Relaxed structures: P63/mmc Re(10-10) on C2/c ZnSiO3(100)

4 cells of Re(10-10) on 1 of ZnSiO3(100), with [1-210] along [001]; the film is strained by +2.4% and −4.0% in the plane and +0.8% along its normal. The learned potential PET-MAD placed the film on the substrate, for up to three pairs of terminations. DFT then relaxed up to 6 Å on each side of the interface, with the rest of the substrate held and the rest of the film rigid, and the same atoms of each slab alone.

The interface (O48Re40Si16Zn16), relaxed in r2SCAN+rVV10:
120
Lattice="5.2836 0 0 0 9.1084 0 0 0 43.2" pbc="T T F"
Zn 5.172 0.915 7.201
O 0.855 2.437 7.532
Zn 0.038 6.565 7.533
O 3.457 6.562 7.493
O 3.376 0.818 7.677
O 0.697 8.326 7.733
O 4.047 4.088 7.819
O 1.326 5.003 7.779
Si 2.955 5.248 8.232
Si 0.297 3.71 8.26
Si 3.31 0.793 9.258
Si 0.705 8.4 9.372
O 4.833 0.364 9.826
O 2.199 8.814 9.837
O 0.362 3.775 9.897
O 2.956 5.303 9.873
O 0.28 6.927 9.93
O 2.929 2.171 10.022
Zn 1.35 2.385 11.031
Zn 3.999 3.555 11.033
Zn 3.976 6.663 11.002
Zn 1.368 5.464 11.071
O 5.099 2.204 12.149
O 2.457 6.904 12.149
O 2.351 3.783 12.165
O 4.993 5.326 12.165
O 3.324 0.255 12.336
O 0.682 8.853 12.336
Si 4.79 0.774 12.829
Si 2.149 8.335 12.829
Si 2.346 3.781 13.797
Si 4.987 5.328 13.797
O 3.812 4.299 14.289
O 1.171 4.809 14.289
O 4.785 0.771 14.46
O 2.037 2.35 14.476
O 4.679 6.758 14.476
O 2.143 8.337 14.46
Zn 3.119 0.946 15.579
Zn 0.477 2.155 15.579
Zn 3.119 6.954 15.579
Zn 0.477 8.162 15.579
O 1.452 0.771 16.699
O 4.2 2.35 16.682
O 1.559 6.758 16.682
O 4.094 8.337 16.699
O 2.425 4.299 16.869
O 5.067 4.809 16.869
Si 3.892 3.781 17.362
Si 1.25 5.328 17.362
Si 1.447 0.774 18.33
Si 4.089 8.335 18.33
O 2.913 0.255 18.823
O 0.272 8.853 18.823
O 3.887 3.727 18.981
O 1.236 5.384 18.979
O 1.115 2.177 19.064
O 3.763 6.933 19.068
Zn 2.216 3.558 20.068
Zn 4.853 5.551 20.093
Zn 4.831 2.385 20.181
Zn 2.18 6.731 20.157
O 0.521 3.963 21.125
O 3.121 5.14 21.117
O 3.284 2.221 21.337
O 0.649 6.875 21.345
O 1.82 0.035 21.412
O 4.466 9.068 21.59
Si 3.12 0.763 22.039
Si 0.559 8.341 22.046
Si 0.532 3.781 22.723
Si 3.133 5.333 22.713
O 0.457 2.249 23.096
O 3.262 6.867 23.064
O 4.469 4.548 23.371
O 1.831 4.566 23.417
O 2.997 0.775 23.684
O 0.672 8.347 23.692
Zn 4.341 2.083 24.346
Zn 4.604 7.044 24.36
Re 1.835 0.002 25.431
Re 1.834 4.574 25.85
Re 4.475 4.568 25.842
Re 4.478 0.017 26.035
Re 0.532 2.278 26.591
Re 3.127 2.284 26.624
Re 0.522 6.838 26.631
Re 3.12 6.873 26.591
Re 0.552 0.01 28.131
Re 3.109 0.019 28.135
Re 0.512 4.563 28.131
Re 3.147 4.572 28.125
Re 4.472 2.237 28.971
Re 1.822 2.37 29.014
Re 1.839 6.768 29.013
Re 4.472 6.899 28.975
Re 1.831 0.014 30.596
Re 4.472 0.015 30.569
Re 1.83 4.569 30.588
Re 4.471 4.569 30.559
Re 0.509 2.292 31.41
Re 3.151 2.292 31.41
Re 0.509 6.846 31.41
Re 3.151 6.846 31.41
Re 0.508 0.014 33.016
Re 3.15 0.014 33.016
Re 0.508 4.568 33.016
Re 3.15 4.568 33.016
Re 1.828 2.29 33.828
Re 4.47 2.29 33.828
Re 1.828 6.844 33.828
Re 4.47 6.844 33.828
Re 1.83 0.015 35.423
Re 4.471 0.015 35.423
Re 1.83 4.569 35.423
Re 4.471 4.569 35.423
Re 0.509 2.291 36.091
Re 3.151 2.291 36.091
Re 0.509 6.845 36.091
Re 3.151 6.845 36.091

The strained slab of P63/mmc Re(10-10) alone (Re40), relaxed in r2SCAN+rVV10:
40
Lattice="5.2836 0 0 0 9.1084 0 0 0 24" pbc="T T F"
Re 1.827 0.024 6.87
Re 4.468 0.023 6.87
Re 1.827 4.577 6.87
Re 4.469 4.578 6.87
Re 0.504 2.301 7.569
Re 3.146 2.301 7.569
Re 0.504 6.855 7.569
Re 3.146 6.855 7.569
Re 0.504 0.023 9.134
Re 3.146 0.022 9.134
Re 0.504 4.576 9.134
Re 3.146 4.577 9.134
Re 1.825 2.302 9.981
Re 4.467 2.299 9.981
Re 1.825 6.853 9.981
Re 4.467 6.857 9.981
Re 1.825 0.023 11.576
Re 4.467 0.023 11.576
Re 1.825 4.577 11.576
Re 4.467 4.577 11.576
Re 0.505 2.3 12.398
Re 3.147 2.3 12.398
Re 0.505 6.855 12.398
Re 3.147 6.855 12.398
Re 0.504 0.023 14.005
Re 3.145 0.023 14.005
Re 0.504 4.577 14.005
Re 3.145 4.577 14.005
Re 1.824 2.298 14.817
Re 4.466 2.298 14.817
Re 1.824 6.853 14.817
Re 4.466 6.853 14.817
Re 1.825 0.024 16.412
Re 4.467 0.024 16.412
Re 1.825 4.578 16.412
Re 4.467 4.578 16.412
Re 0.504 2.3 17.08
Re 3.146 2.3 17.08
Re 0.504 6.854 17.08
Re 3.146 6.854 17.08
